Relaxed surfaces of Bi2GaO5 (C2/c)

Miller indices refer to the conventional cell with roughly a = 15.6 Å, b = 7.1 Å, c = 11.0 Å, beta = 122.0°. A slab's termination, or an adsorbate's site, needn't be the most stable one. Unless it was free, the lattice is the bulk crystal's, which may come from another functional.

A (11-1) slab (16 Bi, 8 Ga and 40 O atoms), relaxed in r2SCAN with the first 23 atoms held:
64
Lattice="8.5295 0 0 -0.3989 9.9638 0 0 0 25.8856" pbc="T T F"
O 4.804 1.341 11.015
Bi 1.08 4.23 11.199
Bi 5.044 9.122 11.405
O 7.248 0.387 11.717
Ga 6.503 6.082 11.868
Bi 6.369 2.498 12.041
O 1.42 8.362 11.994
O 5.538 4.568 12.345
O 8.263 5.779 12.253
Bi 0.853 0.347 12.574
O 5.858 7.517 12.824
O 8.386 2.354 13.137
O 2.126 4.778 13.062
O 4.254 9.579 13.376
Bi 1.129 6.785 13.626
O 2.248 1.353 13.946
O 4.973 2.564 13.854
Bi 4.143 4.634 14.158
O 0.163 8.734 14.206
Ga 4.009 1.05 14.332
O 3.263 6.745 14.482
Bi 5.068 7.974 14.795
Bi 0.902 2.902 15.001
O 3.55 6.943 6.547
O 2.828 6.185 7.261
O 7.557 2.175 7.543
Bi 3.927 9.483 7.848
O 5.536 4.536 8.13
O 3.333 1.199 8.411
Bi 7.247 6.793 8.445
Ga 7.081 3.654 8.472
O 8.255 5.038 8.907
O 5.793 9.589 8.85
Bi 7.985 0.807 9.056
Bi 3.983 5.397 9.301
O 0.071 8.104 9.325
O 3.205 8.348 9.458
Ga 3.268 1.806 10.113
O 7.288 2.683 10.115
O 3.137 3.647 10.191
O 5.965 6.575 10.168
Ga 1.616 7.768 10.217
O 2.078 6.02 10.515
O 1.631 1.328 10.856
O 5.776 5.805 15.025
O 0.362 5.759 15.362
O 8.4 1.123 15.687
O 4.664 0.685 16.046
O 7.286 3.452 15.979
Ga 7.224 5.304 16.04
Ga -0.003 9.357 15.968
O 3.264 4.497 16.127
O 6.995 8.71 16.79
O 1.588 9.07 16.815
Bi 6.564 1.768 17.02
Bi 2.518 6.35 17.129
O 2.244 2.121 17.329
O 4.35 7.486 17.341
Bi 3.325 0.402 17.739
Ga 3.405 3.527 17.768
O 7.072 5.836 17.768
O 4.928 2.616 18.106
Bi 6.201 7.562 18.339
O 2.868 4.996 18.683

A (001) slab (16 Bi, 8 Ga and 40 O atoms), relaxed in r2SCAN with the first 34 atoms held:
64
Lattice="6.9798 0 0 -3.4899 7.7828 0 0 0 33.0197" pbc="T T F"
Bi 5.358 2.15 11.792
Bi 1.622 3.631 12.104
O -0.632 6.592 12.562
O 0.181 2.093 13.002
O 4.43 3.712 13.043
O 2.141 5.918 13.445
Bi 4.287 5.987 13.351
O 4.494 1.062 13.635
Ga 0.717 7.044 13.757
Ga 0.717 1.627 14.701
O -2.486 7.609 14.823
O 2.141 2.753 15.012
Bi 4.287 2.684 15.107
O 4.43 4.959 15.415
O 0.181 6.579 15.455
O -0.632 2.079 15.895
Bi 1.622 5.04 16.354
Bi -1.622 6.521 16.666
O 4.122 1.7 17.124
O -0.181 4.983 17.565
O 2.55 6.603 17.605
Bi 6.183 1.095 17.913
O 1.349 1.025 18.007
O 2.486 3.953 18.197
Ga 2.773 2.152 18.319
Ga -0.717 4.517 19.263
O -1.004 2.716 19.385
O -2.141 5.644 19.574
Bi 2.693 5.574 19.669
O 6.04 0.066 19.977
O 3.309 1.686 20.017
O 0.632 4.969 20.457
Bi 1.868 0.148 20.916
Bi 5.112 1.629 21.228
Bi -1.957 6.505 7.693
O 1.056 3.734 8.024
O 4.935 4.262 8.222
O 3.143 6.725 8.424
O 2.067 0.639 8.832
Bi 2.859 3.145 8.822
Ga -0.369 4.183 9.047
O -0.545 6.041 9.315
Ga 2.672 6.543 10.153
O 2.572 4.687 10.384
Bi -0.818 7.651 10.653
O -0.106 3.516 10.753
O 1.316 7.659 10.79
O 2.751 1.99 11.101
O -2.851 7.05 11.279
O 2.851 4.511 21.74
O 0.739 1.789 21.918
O -1.316 3.902 22.23
O 3.596 0.263 22.267
Bi 0.818 3.911 22.367
O -2.572 6.875 22.635
Ga 4.308 5.018 22.867
O 0.545 5.52 23.705
Ga 0.369 7.378 23.972
Bi 0.631 0.634 24.198
O 1.423 3.139 24.188
O 3.837 4.836 24.595
O 2.044 7.299 24.797
O 2.434 0.045 24.996
Bi 1.957 5.056 25.327

A (20-1) slab (16 Bi, 8 Ga and 40 O atoms), relaxed in r2SCAN with the first 28 atoms held:
64
Lattice="6.9798 0 0 3.4899 9.3412 0 0 0 28.711" pbc="T T F"
Bi 1.622 3.33 11.698
Ga 6.263 0.376 11.811
O 6.799 2.135 11.902
O 9.121 6.359 11.932
Bi 4.287 6.466 11.98
O 6.348 7.366 12.402
O 4.122 8.648 12.508
Bi 2.693 0.206 12.93
O 4.838 0.314 12.978
O 7.161 4.537 13.008
Ga 7.697 6.296 13.099
Bi 5.358 3.343 13.212
O 2.55 2.443 13.493
O 4.494 5.376 13.879
O 7.984 6.801 14.832
O 2.55 0.393 15.218
Bi 8.848 8.834 15.499
Ga 4.207 5.881 15.612
O 4.838 2.522 15.733
O 3.671 7.64 15.703
Bi 2.693 2.629 15.781
O 7.612 3.529 16.203
O 2.858 4.811 16.309
Bi 7.777 5.711 16.731
O 6.799 0.701 16.809
O 5.631 5.818 16.779
Ga 6.263 2.459 16.9
Bi 5.112 8.847 17.013
O 4.471 4.909 7.341
Bi 5.118 6.94 7.694
O 7.297 5.971 7.828
O 9.942 7.978 7.886
Bi 6.257 0.894 8.165
O 1.273 1.345 8.347
Ga 7.69 4.35 8.446
O 4.104 2.049 8.778
O 6.772 8.514 8.81
O 6.386 3.324 9.093
Bi 4.37 4.049 9.189
Ga 2.762 0.873 9.258
Bi 8.486 7.324 9.319
O 2.252 4.292 9.354
O 4.758 6.177 9.664
O 5.843 0.006 10.081
O 2.484 1.228 11.072
O 4.351 4.106 11.36
O 7.841 8.071 17.351
O 2.484 1.608 17.639
O 5.843 2.829 18.63
O 8.248 6 19.047
Bi 4.996 4.853 19.392
O 5.742 7.885 19.358
Ga 2.762 1.963 19.453
Bi 7.86 8.128 19.522
O 9.876 8.853 19.618
O 4.104 0.787 19.933
O 3.282 3.663 19.901
Ga 4.2 7.827 20.265
O 1.273 1.491 20.364
Bi 6.257 1.942 20.546
O 6.452 4.199 20.825
O 3.807 6.206 20.883
Bi 8.608 5.237 21.017
O 7.961 7.268 21.37

A (111) slab (24 Bi, 12 Ga and 60 O atoms), relaxed in r2SCAN with the first 32 atoms held:
96
Lattice="8.5295 0 0 2.4188 12.6307 0 0 0 27.7566" pbc="T T F"
O 3.817 5.788 11.831
Ga 3.677 7.63 12.027
Bi 6.768 9.623 12.158
O 1.182 1.169 12.326
O 0.982 4.044 12.424
O 8.784 10.58 12.712
O 5.419 1.004 12.794
Bi 8.722 6.04 12.758
O 2.067 7.984 12.849
O 5.203 8.232 12.833
O 5.372 11.322 12.793
Bi 9.831 12.511 12.921
Ga 1.627 2.611 13.382
Bi 4.782 4.504 13.408
O 3.387 2.851 13.81
O 6.916 5.28 13.773
O 2.647 10.942 13.947
O 7.647 8.514 13.984
Bi 9.782 9.289 14.349
Ga 4.408 11.183 14.374
Bi 4.733 1.283 14.836
O 9.361 5.562 14.923
O 3.968 5.809 14.908
O 6.726 0.16 14.963
O 0.662 2.471 14.964
O 5.779 3.214 15.045
Bi 5.842 7.754 14.999
O 5.052 9.749 15.333
O 4.853 12.625 15.431
Bi 7.796 4.171 15.598
Ga 2.357 6.164 15.729
O 2.218 8.006 15.926
O 7.131 1.366 7.178
Bi 1.199 5.494 7.672
O 6.386 12.336 7.72
O 5.927 9.265 7.864
O 3.274 6.458 8.056
Bi 3.104 1.46 8.24
Ga 6.555 2.751 8.16
O 2.646 9.525 8.195
O 4.811 3.205 8.359
O 7.85 4.056 8.352
Bi 4.261 8.269 8.502
O 8.819 7.047 8.595
Bi 10.022 12.546 8.602
Ga 6.64 10.807 8.663
O 8.45 10.84 9.087
O 1.291 0.648 9.249
O 5.633 6.736 9.242
O 1.908 4.413 9.379
Bi 4.226 4.949 9.693
Ga 7.407 6.834 9.74
O 6.633 1.505 9.881
Bi 9.949 9.476 10.06
O 3.619 1.173 10.348
O 5.668 10.792 10.273
Bi 8.715 3.482 10.351
O 3.538 8.425 10.419
O 7.755 5.342 10.816
O 7.799 8.229 10.866
O 2.486 11.406 10.866
Bi 4.416 12.321 11.035
Ga 5.206 1.757 11.117
O 5.169 3.583 11.433
O 9.395 10.21 16.324
Ga 9.358 12.036 16.639
Bi 1.618 1.472 16.721
O 3.549 2.388 16.89
O 6.765 5.564 16.89
O 6.809 8.452 16.94
O 2.496 5.369 17.338
Bi 5.849 10.311 17.406
O 10.945 12.621 17.409
O 8.896 3.002 17.484
Bi 4.614 4.318 17.697
O 7.931 12.288 17.876
Ga 7.157 6.96 18.016
Bi 1.808 8.845 18.063
O 4.126 9.38 18.378
O 2.324 0.515 18.507
O 8.931 7.057 18.515
O 6.113 2.954 18.669
Ga 7.923 2.987 19.093
Bi 4.542 1.248 19.154
O 5.745 6.747 19.162
Bi 1.774 5.524 19.255
O 6.714 9.738 19.405
O 9.753 10.589 19.398
Bi 2.93 12.333 19.517
O 3.388 4.269 19.562
Ga 8.009 11.042 19.596
O 2.76 7.335 19.7
O 8.637 4.529 19.892
O 8.178 1.457 20.037
Bi 4.835 8.299 20.085
O 7.433 12.427 20.579
